Relaxed point defects in WP8O12 (R-3m)

Each is one defect in a periodic cell, named by the atoms that it adds and removes. Nearby atoms may have rearranged, and its site needn't be the most stable one. Unless it was free, the lattice is the bulk crystal's, which may come from another functional.

One P vacancy (O48P31W4, charge -4, atomic moments summing to 0.5 μB), loosely relaxed in r2SCAN+rVV10:
83
Lattice="-6.2001 -3.5796 8.4919 0 7.1593 8.4919 -6.2001 3.5796 -8.4919" pbc="T T T"
W -6.206 3.574 -8.416
O -4.784 2.859 -5.393
O -6.118 5.169 -5.394
O -7.658 2.74 -5.299
P -5.078 4.229 -4.425
P -3.054 3.51 -1.672
P -4.688 6.341 -1.672
P -10.852 0.897 -1.369
P -7.799 0.907 -1.444
P -4.606 0.937 -1.44
P -1.585 0.9 -1.364
O -8.062 2.505 -1.432
P -9.314 3.534 -1.444
P -7.693 6.283 -1.44
P -6.215 8.918 -1.364
O -4.347 2.488 -1.323
O -6.22 5.733 -1.322
W -6.202 0.013 0.003
W -9.295 5.363 0.004
O -3.143 -0.357 1.376
O -9.27 -0.347 1.36
O -11.136 2.886 1.361
O -7.441 2.865 1.433
O -4.947 2.871 1.426
P -4.631 4.487 1.359
O -6.188 5.021 1.426
O -8.081 8.199 1.376
P -6.181 1.846 1.453
O -1.231 2.878 1.469
P -7.694 4.467 1.453
O -4.325 8.236 1.469
O -7.488 -0.726 3.038
O -6.182 1.483 3.042
O -10.575 4.621 3.038
O -8.01 4.647 3.041
O -4.361 4.642 2.985
O -1.823 4.653 3.002
O -3.084 6.836 3.003
O -4.952 -0.733 3.064
O -9.313 6.82 3.064
P -3.096 5.373 3.717
P -6.24 0.023 3.783
P -9.303 5.326 3.783
P -3.066 1.766 4.718
P -6.205 7.201 4.717
O -9.197 -0.019 5.336
O -7.79 2.662 5.276
O -10.815 2.787 5.337
O -4.337 2.536 5.43
O -1.793 2.485 5.447
O -6.173 5.717 5.43
O -4.945 7.944 5.446
O -3.133 0.302 5.457
O -7.506 7.875 5.458
P -7.698 2.716 6.746
P -4.68 2.716 7.027
O -4.91 4.326 7.013
O -1.278 4.306 7.029
P -6.189 5.329 7.027
O -3.111 7.482 7.029
O -4.354 -1.075 7.09
O -6.146 2.153 7.123
O -7.41 4.341 7.122
O -9.311 7.508 7.09
O -8.031 -1.124 7.241
O -11.19 4.348 7.242
W -9.284 1.8 8.415
P -7.745 0.901 9.869
P -4.694 0.889 9.933
O -6.197 1.456 9.928
P -9.294 3.584 9.869
O -8.039 4.646 9.93
P -7.778 6.231 9.933
P -6.19 -1.731 10.028
P -3.103 3.624 9.963
O -4.379 4.632 9.973
P -10.795 6.246 10.029
P -4.615 6.241 9.963
P -1.595 6.241 10.213
P -6.202 3.58 13.278
O -6.19 2.12 14.005
O -7.46 4.32 14.005
O -4.927 4.316 13.998

One O vacancy (O47P32W4, charge +2), loosely relaxed in r2SCAN+rVV10:
83
Lattice="-6.2001 -3.5796 8.4919 0 7.1593 8.4919 -6.2001 3.5796 -8.4919" pbc="T T T"
O -7.486 2.772 -5.429
O -4.925 2.773 -5.428
O -6.205 4.972 -5.398
P -6.206 3.479 -4.685
P -10.824 0.887 -1.466
P -7.799 0.948 -1.471
P -4.608 0.947 -1.467
P -1.584 0.89 -1.464
P -9.364 3.522 -1.482
P -3.044 3.522 -1.481
P -7.686 6.254 -1.481
P -4.717 6.257 -1.484
P -6.204 8.887 -1.467
O -8.098 2.543 -1.442
O -4.313 2.542 -1.44
O -6.201 5.649 -1.386
W -6.212 0.046 0.003
W -6.206 10.704 0.014
O -6.2 5.102 1.333
O -3.097 -0.355 1.45
P -4.707 4.514 1.448
O -8.098 8.192 1.422
O -4.309 8.192 1.43
O -9.309 -0.358 1.453
P -6.202 1.885 1.475
O -1.179 2.83 1.518
O -7.445 2.933 1.455
O -4.955 2.93 1.453
P -10.57 4.241 1.538
P -1.807 4.268 1.527
P -7.692 4.516 1.45
O -11.106 2.76 1.551
O -7.947 4.762 3.037
O -4.45 4.753 3.036
O -7.476 -0.699 3.061
O -4.929 -0.697 3.06
O -6.203 1.518 3.055
O -10.463 4.514 3.115
O -1.929 4.518 3.104
O -9.384 6.849 3.069
O -3.021 6.846 3.069
P -6.203 0.035 3.793
P -9.226 5.415 3.828
P -3.171 5.409 3.825
P -9.32 1.763 4.672
P -3.082 1.764 4.673
P -6.2 7.227 4.695
O -9.232 0.32 5.425
O -3.174 0.321 5.424
O -10.608 2.456 5.449
O -8.081 2.604 5.382
O -4.321 2.607 5.381
O -6.201 5.747 5.424
O -7.48 7.945 5.433
O -4.921 7.943 5.436
O -1.796 2.458 5.452
O -6.2 2.172 6.945
P -7.691 2.775 6.934
P -4.711 2.777 6.932
O -7.445 4.345 7.014
O -4.957 4.345 7.013
P -6.201 5.402 7.008
O -9.303 7.517 7.046
O -8.015 -1.082 7.061
O -4.394 -1.083 7.057
O -11.159 4.249 7.05
O -1.245 4.247 7.056
O -3.104 7.517 7.052
W -9.229 1.776 8.504
W -3.168 1.77 8.507
O -8.009 4.665 9.935
O -4.398 4.668 9.935
P -6.175 -1.844 10.008
P -9.237 3.638 9.974
P -3.172 3.639 9.974
P -10.807 6.205 9.965
P -1.6 6.207 9.964
P -7.784 6.274 9.967
P -4.622 6.276 9.965
P -6.205 3.558 13.2
O -6.206 2.069 13.936
O -7.479 4.287 13.931
O -4.929 4.285 13.929

One O vacancy (O47P32W4, charge +1, atomic moments summing to 0.8 μB), loosely relaxed in r2SCAN+rVV10:
83
Lattice="-6.2001 -3.5796 8.4919 0 7.1593 8.4919 -6.2001 3.5796 -8.4919" pbc="T T T"
O -7.481 2.788 -5.431
O -4.922 2.79 -5.431
O -6.203 4.988 -5.411
P -6.202 3.51 -4.693
P -10.82 0.884 -1.459
P -7.797 0.945 -1.464
P -4.605 0.944 -1.465
P -1.58 0.883 -1.46
P -9.367 3.523 -1.454
P -3.034 3.522 -1.458
P -6.2 8.884 -1.456
O -8.096 2.535 -1.416
O -4.307 2.535 -1.417
P -7.695 6.259 -1.431
P -4.702 6.259 -1.428
O -6.2 5.668 -1.295
W -6.2 0.034 -0.006
W -6.2 10.701 0.013
O -9.301 -0.357 1.447
O -3.1 -0.356 1.446
O -7.452 2.873 1.449
O -4.947 2.872 1.45
O -8.092 8.2 1.432
O -4.309 8.2 1.436
P -6.2 1.844 1.473
O -11.153 2.803 1.482
O -1.244 2.805 1.48
P -7.728 4.449 1.493
P -4.67 4.45 1.493
O -6.2 5.027 1.536
O -8.162 4.615 3.046
O -4.239 4.613 3.048
O -7.472 -0.716 3.052
O -4.928 -0.712 3.052
O -6.203 1.493 3.061
O -10.759 4.705 3.051
O -1.64 4.706 3.05
O -9.364 6.845 3.053
O -3.037 6.844 3.053
P -6.201 0.013 3.792
P -9.425 5.383 3.778
P -2.975 5.382 3.777
P -9.357 1.765 4.7
P -3.044 1.762 4.699
P -6.2 7.238 4.689
O -9.241 0.314 5.443
O -3.16 0.314 5.445
O -8.107 2.604 5.383
O -4.293 2.603 5.382
O -6.202 5.753 5.401
O -7.478 7.953 5.438
O -4.922 7.952 5.437
O -10.638 2.446 5.483
O -1.763 2.445 5.482
O -6.2 2.181 6.914
P -7.702 2.773 6.934
P -4.7 2.773 6.932
O -8.008 -1.093 7.049
O -7.448 4.351 6.988
O -4.954 4.351 6.985
P -6.201 5.392 6.986
O -9.298 7.509 7.049
O -3.103 7.508 7.05
O -4.395 -1.091 7.054
O -11.157 4.26 7.066
O -1.243 4.26 7.06
W -9.202 1.783 8.488
W -3.192 1.793 8.489
O -8.009 4.662 9.919
O -4.392 4.665 9.922
P -6.2 -1.812 9.986
P -7.575 0.836 9.957
P -4.824 0.836 9.958
P -9.243 3.631 9.954
P -3.161 3.633 9.955
P -10.803 6.211 9.963
P -1.599 6.212 9.962
P -7.779 6.265 9.953
P -4.623 6.267 9.953
P -6.199 3.547 13.203
O -6.198 2.071 13.944
O -7.473 4.277 13.934
O -4.928 4.281 13.934

One O vacancy (O47P32W4, charge -1, atomic moments summing to 0.6 μB), loosely relaxed in r2SCAN+rVV10:
83
Lattice="-6.2001 -3.5796 8.4919 0 7.1593 8.4919 -6.2001 3.5796 -8.4919" pbc="T T T"
O -7.474 2.841 -5.434
O -4.924 2.844 -5.436
O -6.201 5.044 -5.423
P -6.2 3.583 -4.702
P -10.813 0.916 -1.461
P -7.788 0.917 -1.466
P -4.611 0.919 -1.468
P -1.586 0.917 -1.463
P -9.3 3.544 -1.457
P -3.101 3.547 -1.466
P -7.733 6.284 -1.457
P -4.68 6.283 -1.461
P -6.202 8.902 -1.468
O -8.053 2.507 -1.442
O -4.35 2.51 -1.445
O -6.206 5.732 -1.449
W -12.396 0.002 -0.003
O -3.099 -0.352 1.444
O -9.299 -0.349 1.441
O -7.449 2.846 1.438
O -4.941 2.841 1.436
O -11.168 2.855 1.442
O -4.349 8.231 1.45
P -6.198 1.832 1.459
O -1.295 2.813 1.454
P -7.728 4.444 1.486
P -4.664 4.439 1.481
O -6.194 4.998 1.528
O -8.048 8.227 1.455
O -7.475 -0.736 3.052
O -4.927 -0.736 3.054
O -6.2 1.469 3.054
O -8.085 4.583 3.067
O -4.285 4.571 3.059
O -10.641 4.672 3.101
O -1.72 4.706 3.056
O -9.286 6.83 3.062
O -3.115 6.833 3.052
P -6.201 0.002 3.784
P -9.343 5.349 3.806
P -3.027 5.353 3.783
P -9.303 1.789 4.701
P -3.105 1.783 4.707
P -6.199 7.166 4.699
O -9.292 0.31 5.43
O -3.107 0.307 5.438
O -10.582 2.51 5.426
O -8.016 2.512 5.427
O -4.393 2.502 5.434
O -1.832 2.515 5.429
O -6.193 5.694 5.423
O -7.473 7.899 5.435
O -4.926 7.903 5.433
O -8.057 -1.072 7.047
P -7.731 2.71 7.025
P -4.677 2.701 7.031
O -11.153 4.304 7.034
O -7.456 4.312 7.023
O -4.948 4.304 7.029
O -1.256 4.307 7.031
P -6.198 5.321 7.015
O -9.298 7.503 7.047
O -3.101 7.506 7.043
O -4.346 -1.073 7.053
O -6.207 2.158 7.082
W -9.313 1.802 8.472
W -3.092 1.799 8.479
W -6.198 7.157 8.489
P -7.602 0.891 9.926
O -8.052 4.645 9.936
O -4.345 4.645 9.944
P -6.214 -1.733 9.963
P -4.817 0.932 9.968
P -9.308 3.614 9.956
P -3.092 3.611 9.967
P -10.815 6.242 9.956
P -7.788 6.238 9.951
P -4.61 6.236 9.955
P -1.583 6.239 9.958
P -6.197 3.58 13.197
O -6.199 2.115 13.923
O -7.471 4.32 13.928
O -4.923 4.319 13.929

One interstitial W atom (O48P32W5, charge +2), loosely relaxed in r2SCAN+rVV10:
85
Lattice="-6.2001 -3.5796 8.4919 0 7.1593 8.4919 -6.2001 3.5796 -8.4919" pbc="T T T"
O -7.56 2.99 -5.45
O -6.106 5.082 -5.412
O -5.04 2.747 -5.323
P -6.274 3.651 -4.649
P -7.669 1.162 -1.574
O -8.015 2.722 -1.59
P -9.319 3.697 -1.562
O -4.369 2.474 -1.468
P -3.115 3.517 -1.475
O -6.252 5.706 -1.462
P -7.733 6.349 -1.484
P -4.621 0.897 -1.447
P -1.614 0.895 -1.447
P -4.725 6.234 -1.438
P -6.163 8.894 -1.448
W -12.284 0.025 0.023
W -6.353 0.026 0.019
W -3.112 5.316 0.023
O -3.116 -0.26 1.34
O -5.028 2.829 1.444
O -1.203 2.83 1.444
O -11.099 2.898 1.423
O -7.532 2.9 1.426
O -6.211 5.025 1.437
P -6.313 1.872 1.491
P -4.716 4.424 1.479
P -7.741 4.517 1.453
O -4.376 8.158 1.537
O -8.067 8.311 1.458
O -9.316 -0.433 1.618
O -4.872 -0.588 3.04
O -10.589 4.686 3.037
O -8.041 4.695 3.038
O -9.324 6.906 3.045
O -6.326 1.502 3.08
O -4.402 4.577 3.068
O -1.833 4.577 3.068
O -3.117 6.766 3.106
O -7.392 -0.833 3.169
P -6.158 0.071 3.843
P -3.118 5.279 3.817
P -9.317 5.414 3.776
P -9.315 1.813 4.726
P -3.115 1.96 4.654
P -6.185 7.121 4.692
O -3.117 0.474 5.349
O -7.4 8.039 5.342
O -9.31 0.315 5.441
O -4.394 2.652 5.415
O -1.834 2.651 5.414
O -10.594 2.526 5.465
O -8.042 2.535 5.464
O -6.352 5.687 5.464
O -4.883 7.766 5.486
O -9.316 5.782 6.759
P -4.766 -2.42 6.917
O -4.423 -0.858 6.904
O -8.064 -1.109 7.026
O -6.181 2.127 7.026
P -4.699 2.77 7.008
P -6.268 5.315 7.044
P -7.707 2.657 7.053
O -4.975 4.37 7.063
O -1.259 4.371 7.066
O -11.214 4.228 7.158
O -7.42 4.23 7.163
O -3.118 7.48 7.185
W -9.317 6.983 7.937
W -3.111 1.871 8.478
P -4.69 0.936 9.943
O -6.22 1.445 9.932
O -4.367 4.734 9.94
P -6.12 -1.709 9.983
P -7.715 0.844 9.972
P -9.316 3.533 10.019
P -3.118 3.674 9.961
O -8.054 4.578 10.03
P -4.611 6.303 9.969
P -1.622 6.299 9.972
P -10.909 6.13 10.107
P -7.724 6.13 10.107
P -6.25 3.54 13.183
O -5.035 4.458 13.833
O -6.082 2.106 13.956
O -7.551 4.184 13.978

One interstitial W atom (O48P32W5, charge +1, atomic moments summing to 0.7 μB), loosely relaxed in r2SCAN+rVV10:
85
Lattice="-6.2001 -3.5796 8.4919 0 7.1593 8.4919 -6.2001 3.5796 -8.4919" pbc="T T T"
O -7.562 2.997 -5.446
O -6.092 5.081 -5.413
O -5.043 2.739 -5.322
P -6.274 3.643 -4.651
P -10.924 1.156 -1.565
P -7.709 1.16 -1.563
O -8.007 2.741 -1.634
P -9.319 3.696 -1.575
O -4.369 2.472 -1.468
P -3.114 3.508 -1.47
O -6.246 5.712 -1.458
P -7.728 6.358 -1.476
P -4.622 0.888 -1.437
P -1.612 0.885 -1.436
P -4.719 6.238 -1.436
P -6.143 8.902 -1.441
W -12.307 0.017 0.038
W -6.327 0.025 0.037
W -3.115 5.313 0.02
O -3.115 -0.289 1.341
O -11.111 2.894 1.395
O -7.52 2.896 1.406
P -7.74 4.507 1.437
O -6.209 5.024 1.427
P -6.301 1.86 1.492
O -5.018 2.83 1.46
O -1.211 2.831 1.459
P -4.716 4.422 1.479
O -4.382 8.143 1.539
O -8.066 8.295 1.493
O -9.316 -0.457 1.628
O -4.867 -0.586 3.045
O -10.593 4.659 3.021
O -8.038 4.672 3.021
O -6.337 1.498 3.083
O -4.404 4.585 3.07
O -1.833 4.584 3.07
O -3.117 6.769 3.108
O -9.327 6.872 3.062
O -7.386 -0.845 3.17
P -6.155 0.058 3.842
P -3.118 5.286 3.816
P -9.319 5.373 3.776
P -9.314 1.806 4.727
P -3.115 1.987 4.655
P -6.192 7.129 4.7
O -3.119 0.502 5.333
O -7.387 8.042 5.348
O -9.308 0.312 5.443
O -4.394 2.676 5.42
O -1.832 2.671 5.42
O -10.593 2.519 5.466
O -8.044 2.532 5.467
O -6.362 5.689 5.471
O -4.878 7.756 5.493
O -9.316 5.925 6.639
O -4.427 -0.842 6.857
O -8.063 -1.111 7.027
O -6.187 2.136 7.028
P -4.705 2.781 7.014
P -7.715 2.663 7.057
O -4.996 4.373 7.076
O -1.239 4.372 7.08
P -6.29 5.325 7.053
O -11.184 4.235 7.157
O -7.45 4.239 7.166
O -3.118 7.481 7.193
W -9.315 7.027 7.965
W -3.119 1.875 8.47
P -4.692 0.925 9.928
O -6.223 1.444 9.924
P -6.131 -1.721 9.979
P -7.717 0.842 9.972
P -9.316 3.534 10.016
P -3.116 3.668 9.979
O -8.046 4.561 10.032
O -4.365 4.717 9.968
P -4.621 6.298 9.963
P -1.612 6.296 9.966
P -10.921 6.123 10.098
P -7.707 6.12 10.098
P -6.248 3.547 13.19
O -5.052 4.461 13.838
O -6.075 2.107 13.961
O -7.559 4.172 13.985

One interstitial W atom (O48P32W5, charge +5, atomic moments summing to 0.9 μB), loosely relaxed in r2SCAN+rVV10:
85
Lattice="-6.2001 -3.5796 8.4919 0 7.1593 8.4919 -6.2001 3.5796 -8.4919" pbc="T T T"
O -7.479 2.845 -5.427
O -4.918 2.846 -5.427
O -6.199 5.062 -5.426
P -6.198 3.585 -4.706
O -8.048 2.515 -1.597
O -4.352 2.517 -1.6
O -6.199 5.717 -1.603
P -10.818 0.918 -1.475
P -7.806 0.927 -1.468
P -4.593 0.928 -1.469
P -1.582 0.919 -1.474
P -9.303 3.52 -1.466
P -3.096 3.522 -1.47
P -7.696 6.302 -1.468
P -4.701 6.302 -1.472
P -6.199 8.914 -1.475
W -6.199 0.003 -0.006
W -9.295 5.369 0.003
W -3.105 5.372 0.007
O -4.937 2.849 1.194
O -7.458 2.852 1.191
O -6.2 5.036 1.194
P -6.2 1.877 1.408
P -7.672 4.429 1.416
P -4.727 4.428 1.416
O -9.29 -0.344 1.453
O -3.107 -0.343 1.455
O -11.147 2.87 1.457
O -1.25 2.87 1.461
O -8.053 8.225 1.459
O -4.343 8.226 1.461
O -7.468 -0.616 3.091
O -4.932 -0.614 3.09
O -6.2 1.893 3.102
O -7.648 4.411 3.106
O -4.746 4.415 3.1
O -10.48 4.589 3.096
O -1.921 4.589 3.098
O -9.207 6.782 3.096
O -3.192 6.783 3.099
P -6.201 -0.154 3.898
P -9.464 5.466 3.91
P -2.947 5.46 3.908
W -6.201 3.578 4.248
P -9.434 1.714 4.588
P -2.936 1.699 4.58
P -6.199 7.368 4.571
O -9.206 0.384 5.395
O -3.187 0.381 5.394
O -10.469 2.58 5.394
O -1.923 2.579 5.393
O -7.662 2.731 5.394
O -4.756 2.737 5.386
O -6.203 5.241 5.383
O -7.466 7.795 5.389
O -4.93 7.795 5.388
O -8.057 -1.058 7.032
O -4.344 -1.058 7.03
O -11.147 4.296 7.03
O -1.252 4.296 7.031
O -9.291 7.51 7.027
O -3.108 7.512 7.029
P -7.676 2.724 7.082
P -4.729 2.725 7.077
P -6.202 5.275 7.071
O -6.202 2.118 7.299
O -7.465 4.304 7.296
O -4.944 4.301 7.3
P -6.199 -1.749 9.962
P -7.697 0.863 9.96
P -4.703 0.864 9.957
P -9.303 3.648 9.962
P -3.095 3.648 9.957
P -7.805 6.239 9.957
P -4.592 6.24 9.957
P -10.816 6.251 9.962
P -1.582 6.251 9.962
O -6.2 1.45 10.089
O -8.047 4.65 10.094
O -4.35 4.651 10.093
P -6.2 3.585 13.196
O -6.199 2.105 13.915
O -7.48 4.325 13.915
O -4.918 4.324 13.914
W -6.198 3.58 16.981

One interstitial W atom (O48P32W5, charge +3, atomic moments summing to 2.8 μB), loosely relaxed in r2SCAN+rVV10:
85
Lattice="-6.2001 -3.5796 8.4919 0 7.1593 8.4919 -6.2001 3.5796 -8.4919" pbc="T T T"
O -7.476 2.845 -5.427
O -4.923 2.845 -5.429
O -6.199 5.056 -5.427
P -6.199 3.582 -4.693
O -8.058 2.51 -1.591
O -4.341 2.511 -1.593
O -6.199 5.727 -1.593
P -10.819 0.915 -1.475
P -7.803 0.915 -1.484
P -4.596 0.915 -1.484
P -1.579 0.915 -1.477
P -9.312 3.528 -1.484
P -3.086 3.528 -1.485
P -7.708 6.304 -1.484
P -4.69 6.306 -1.485
P -6.199 8.917 -1.475
W -0.006 0.007 -0.003
W -3.104 5.368 -0.002
O -7.451 2.861 1.295
O -4.945 2.86 1.289
O -6.199 5.032 1.289
O -9.298 -0.342 1.448
O -3.1 -0.343 1.448
P -6.199 1.854 1.391
O -11.146 2.861 1.45
P -7.698 4.449 1.391
P -4.701 4.449 1.39
O -8.048 8.228 1.45
O -4.348 8.229 1.449
O -1.249 2.862 1.45
O -7.469 -0.595 3.076
O -4.931 -0.597 3.074
O -6.197 1.714 3.086
O -7.816 4.52 3.086
O -4.583 4.516 3.085
O -10.453 4.572 3.076
O -1.946 4.572 3.074
O -9.185 6.772 3.075
O -3.216 6.771 3.074
P -6.199 0.024 3.836
P -9.282 5.363 3.835
P -3.119 5.361 3.832
W -6.2 3.583 4.244
P -9.279 1.805 4.655
P -3.116 1.803 4.654
P -6.199 7.141 4.654
O -9.182 0.395 5.414
O -3.214 0.394 5.414
O -10.452 2.593 5.414
O -7.816 2.65 5.405
O -4.581 2.647 5.401
O -1.946 2.593 5.415
O -6.202 5.451 5.403
O -7.467 7.76 5.415
O -4.93 7.76 5.415
O -8.05 -1.064 7.039
O -4.35 -1.063 7.041
O -11.149 4.303 7.039
O -1.252 4.303 7.041
O -9.298 7.506 7.041
O -3.101 7.507 7.041
P -7.698 2.717 7.101
P -4.701 2.717 7.095
P -6.199 5.311 7.097
O -6.199 2.135 7.199
O -7.454 4.306 7.199
O -4.947 4.305 7.193
W -3.106 1.794 8.491
W -6.203 7.159 8.489
P -6.199 -1.752 9.966
P -7.708 0.86 9.973
P -4.69 0.86 9.975
P -9.311 3.637 9.973
P -3.086 3.637 9.973
P -10.82 6.25 9.964
P -1.578 6.249 9.965
P -7.803 6.25 9.975
P -4.595 6.251 9.973
O -6.199 1.438 10.082
O -8.056 4.655 10.082
O -4.34 4.656 10.079
P -6.198 3.583 13.183
O -6.199 2.109 13.918
O -7.476 4.319 13.916
O -4.922 4.319 13.918

One interstitial W atom (O48P32W5, charge -3, atomic moments summing to 0.9 μB), loosely relaxed in r2SCAN+rVV10:
85
Lattice="-6.2001 -3.5796 8.4919 0 7.1593 8.4919 -6.2001 3.5796 -8.4919" pbc="T T T"
W -6.192 3.585 -8.446
O -6.048 5.386 -5.45
O -7.546 2.893 -5.328
W -4.735 4.553 -4.221
P -6.5 2.99 -4.013
O -3.547 3.585 -2.905
P -10.816 0.896 -1.458
P -7.77 0.84 -1.434
P -4.573 0.855 -1.373
P -1.564 0.922 -1.429
O -8.072 2.46 -1.365
P -9.294 3.502 -1.442
P -3.179 3.467 -1.415
P -7.763 6.317 -1.423
P -4.781 6.298 -1.444
P -6.235 8.941 -1.418
O -6.286 5.767 -1.164
O -4.282 2.377 -0.979
W -9.298 5.359 -0.009
O -11.144 2.928 1.216
O -7.391 2.871 1.336
O -1.25 2.897 1.344
O -3.065 -0.377 1.449
P -6.149 1.786 1.415
P -7.682 4.451 1.425
O -4.925 2.856 1.471
P -4.664 4.44 1.453
O -6.171 5.023 1.468
O -7.998 8.204 1.519
O -4.326 8.25 1.605
O -10.424 -0.25 2.784
O -7.743 -0.68 2.924
O -6.125 1.475 3.002
O -10.584 4.605 3.02
O -4.345 4.587 3.05
O -1.811 4.611 3.017
O -8 4.658 3.01
O -4.908 -0.924 3.106
O -9.312 6.808 3.06
O -3.102 6.787 3.084
P -9.285 5.335 3.764
P -3.093 5.315 3.79
P -7.055 0.445 3.901
P -8.704 1.929 3.908
P -6.155 7.954 4.563
P -3.048 1.742 4.712
O -8.1 2.637 5.321
O -4.334 2.471 5.411
O -6.042 5.599 5.371
O -3.06 0.287 5.458
O -10.988 2.491 5.49
O -1.779 2.515 5.469
O -7.524 7.797 5.47
O -4.821 8.081 5.522
P -6.138 5.315 6.841
O -6.235 2.083 6.925
P -7.751 2.721 6.886
O -8.056 -1.07 7.049
O -4.359 -1.085 7.013
P -4.715 2.652 7.005
O -7.439 4.273 7.026
O -9.316 7.497 6.983
O -3.05 7.451 7.044
O -4.928 4.206 7.094
O -11.194 4.323 7.121
O -1.3 4.335 7.066
W -9.323 1.805 8.46
W -6.166 7.108 8.481
O -9.184 6.539 9.307
O -4.291 4.591 9.834
P -7.73 6.137 9.839
P -7.722 0.907 9.906
P -4.685 0.91 9.914
O -6.202 1.483 9.912
P -3.07 3.615 9.949
P -10.66 6.296 9.879
P -6.178 -1.677 9.977
P -9.304 3.601 9.98
O -7.98 4.538 10.007
P -4.627 6.194 10.134
P -1.578 6.251 10.077
P -6.205 3.584 13.208
O -7.452 4.339 13.949
O -4.929 4.281 13.935
O -6.228 2.11 13.964

One interstitial P atom (O48P33W4, charge +1), loosely relaxed in r2SCAN+rVV10:
85
Lattice="-6.2001 -3.5796 8.4919 0 7.1593 8.4919 -6.2001 3.5796 -8.4919" pbc="T T T"
O -7.548 2.62 -5.491
O -4.794 2.649 -5.487
O -6.19 4.902 -5.345
P -7.296 3.823 -4.482
P -5.079 3.844 -4.476
O -8.1 2.546 -1.605
O -4.267 2.552 -1.59
P -10.785 0.887 -1.466
P -1.579 0.893 -1.471
P -7.768 0.956 -1.513
P -4.594 0.961 -1.511
P -9.376 3.542 -1.454
P -2.989 3.547 -1.453
O -6.178 5.703 -1.542
P -7.707 6.266 -1.473
P -4.65 6.272 -1.468
P -6.183 8.871 -1.504
W -6.181 0.06 -0.022
W -9.295 5.356 0.016
W -6.19 10.717 0.002
O -9.269 -0.352 1.344
O -8.077 8.187 1.302
O -4.286 8.193 1.32
O -3.095 -0.354 1.369
O -6.18 5.045 1.398
P -6.177 1.861 1.477
O -11.138 2.815 1.525
O -1.227 2.819 1.517
O -7.427 2.882 1.474
O -4.927 2.883 1.468
P -7.689 4.472 1.473
P -4.669 4.476 1.471
O -7.474 -0.707 3.016
O -4.907 -0.724 3.019
O -9.308 6.878 3.038
O -3.05 6.875 3.04
O -6.173 1.485 3.063
O -10.523 4.623 3.081
O -1.838 4.623 3.08
O -7.974 4.697 3.063
O -4.385 4.696 3.062
P -6.186 0 3.761
P -9.257 5.413 3.791
P -3.104 5.41 3.794
P -9.134 1.838 4.732
P -3.23 1.834 4.733
P -6.175 7.129 4.684
O -6.168 5.676 5.449
O -7.453 7.889 5.394
O -4.907 7.905 5.395
O -8.957 0.375 5.49
O -3.421 0.373 5.491
O -10.447 2.541 5.458
O -1.905 2.521 5.454
O -7.927 2.652 5.468
O -4.427 2.661 5.47
O -11.136 4.287 7.024
O -1.23 4.284 7.014
P -6.177 5.379 7.05
O -9.271 7.508 7.021
O -3.092 7.512 7.021
O -6.18 2.188 7.146
P -7.678 2.768 7.076
P -4.681 2.767 7.077
O -7.425 4.358 7.133
O -4.934 4.356 7.142
O -7.985 -1.102 7.15
O -4.379 -1.107 7.158
W -9.261 1.778 8.506
P -6.184 -1.745 9.832
P -9.22 3.618 9.939
P -3.144 3.614 9.935
O -7.994 4.666 9.916
O -4.368 4.662 9.911
P -10.752 6.184 9.87
P -1.614 6.177 9.869
P -7.744 6.265 9.914
P -4.622 6.26 9.918
P -7.7 0.866 9.994
P -4.66 0.862 9.995
O -6.179 1.401 9.995
P -6.18 3.605 13.187
O -6.181 2.123 13.914
O -7.455 4.334 13.927
O -4.908 4.333 13.93

One interstitial P atom (O48P33W4, charge +3), loosely relaxed in r2SCAN+rVV10:
85
Lattice="-6.2001 -3.5796 8.4919 0 7.1593 8.4919 -6.2001 3.5796 -8.4919" pbc="T T T"
O -7.452 2.651 -5.417
O -4.885 2.705 -5.414
O -6.24 4.852 -5.323
P -6.188 3.35 -4.644
P -1.531 0.871 -1.454
P -4.554 0.952 -1.47
O -4.252 2.55 -1.464
P -9.41 3.496 -1.45
P -2.977 3.509 -1.526
P -10.783 0.843 -1.446
P -7.759 0.981 -1.445
O -8.107 2.575 -1.393
P -4.793 6.153 -1.442
P -7.759 6.273 -1.438
P -6.185 8.844 -1.438
O -6.294 5.605 -1.301
W -6.154 0.075 0.006
W -6.158 10.667 0.038
O -6.22 5.128 1.26
O -7.45 2.944 1.423
P -4.739 4.56 1.416
O -8.061 8.158 1.379
O -4.239 8.154 1.414
O -9.265 -0.375 1.478
O -3.03 -0.345 1.459
P -6.192 1.901 1.478
O -4.958 2.98 1.456
P -7.703 4.512 1.458
O -1.471 2.509 1.626
P -1.919 3.989 1.559
O -11.335 2.841 1.744
P -10.678 4.271 1.808
O -7.837 4.794 3.028
O -4.45 4.837 2.98
O -2.897 6.838 3.039
O -7.416 -0.718 3.059
O -4.872 -0.606 3.075
O -6.225 1.558 3.056
O -1.91 4.468 3.062
O -9.318 6.847 3.094
O -10.277 4.444 3.355
P -6.179 0.067 3.8
P -3.137 5.426 3.783
P -9.063 5.452 3.908
P -9.448 1.734 4.633
P -3.09 1.75 4.693
P -6.165 7.272 4.703
O -8.262 2.746 5.259
O -9.155 0.321 5.384
O -4.32 2.624 5.364
O -6.164 5.785 5.417
O -4.86 7.943 5.435
O -3.198 0.322 5.469
O -10.735 2.31 5.494
O -1.822 2.448 5.502
O -7.43 8.002 5.463
O -6.306 2.241 6.722
P -7.77 2.89 6.763
P -4.775 2.783 6.896
O -7.504 4.433 6.942
O -7.949 -1.093 7.034
O -5 4.346 7.031
P -6.204 5.447 6.997
O -4.417 -1.115 7.08
O -11.183 4.153 7.086
O -1.272 4.245 7.105
O -9.25 7.523 7.069
O -3.056 7.515 7.068
W -9.173 1.749 8.458
W -3.333 1.781 8.579
O -7.052 1.157 9.124
P -5.678 2.262 9.644
P -9.152 3.63 9.939
O -7.943 4.672 9.887
P -3.152 3.658 10.003
O -4.34 4.721 10.017
P -10.754 6.17 9.983
P -1.553 6.171 9.972
P -7.731 6.285 9.965
P -4.566 6.328 9.987
P -6.233 -1.925 10.095
P -6.158 3.504 13.218
O -7.424 4.242 13.946
O -6.179 2.016 13.967
O -4.88 4.222 13.952
